Relaxed crystal structures

BaSrRhTaO6 (F-43m), relaxed in r2SCAN:
{"group": "F-43m", "cell": {"a": 8.03}, "sites": [["Ba", "4c", 0.25, 0.25, 0.25], ["Sr", "4d", 0.75, 0.75, 0.75], ["Rh", "4a", 0, 0, 0], ["Ta", "4b", 0.5, 0.5, 0.5], ["O", "24f", 0.2537, 0, 0]]}

BaSrIrTaO6 (F-43m), relaxed in r2SCAN:
{"group": "F-43m", "cell": {"a": 8.051}, "sites": [["Ba", "4c", 0.25, 0.25, 0.25], ["Sr", "4d", 0.75, 0.75, 0.75], ["Ir", "4a", 0, 0, 0], ["Ta", "4b", 0.5, 0.5, 0.5], ["O", "24f", 0.2543, 0, 0]]}

BaSrHfGeO6 (F-43m), relaxed in r2SCAN:
{"group": "F-43m", "cell": {"a": 7.983}, "sites": [["Ba", "4c", 0.25, 0.25, 0.25], ["Sr", "4d", 0.75, 0.75, 0.75], ["Ge", "4a", 0, 0, 0], ["Hf", "4b", 0.5, 0.5, 0.5], ["O", "24f", 0.24, 0, 0]]}

BaSrAlTaO6 (P4/nmm), relaxed in r2SCAN:
{"group": "P4/nmm", "origin": 2, "cell": {"a": 5.573, "c": 7.881}, "sites": [["Ba", "2a", 0.75, 0.25, 0], ["Sr", "2b", 0.75, 0.25, 0.5], ["Al", "2c", 0.25, 0.25, 0.2541], ["Ta", "2c", 0.25, 0.25, 0.744], ["O", "2c", 0.25, 0.25, 0.0017], ["O", "2c", 0.25, 0.25, 0.4954], ["O", "8j", 0.0033, 0.0033, 0.2577]]}

BaSrAlTaO6 (P63/mmc), relaxed in r2SCAN:
{"group": "P6_3/mmc", "cell": {"a": 5.616, "c": 18.542}, "sites": [["Ba", "2a", 0, 0, 0], ["Ba", "2d", "2/3", "1/3", 0.25], ["Sr", "4f", "1/3", "2/3", 0.1517], ["Ta", "4f", "2/3", "1/3", 0.0657], ["Al", "4e", 0, 0, 0.1835], ["O", "6g", 0.5, 0, 0], ["O", "12k", 0.835, 0.67, 0.1237], ["O", "6h", 0.1511, 0.3022, 0.25]]}
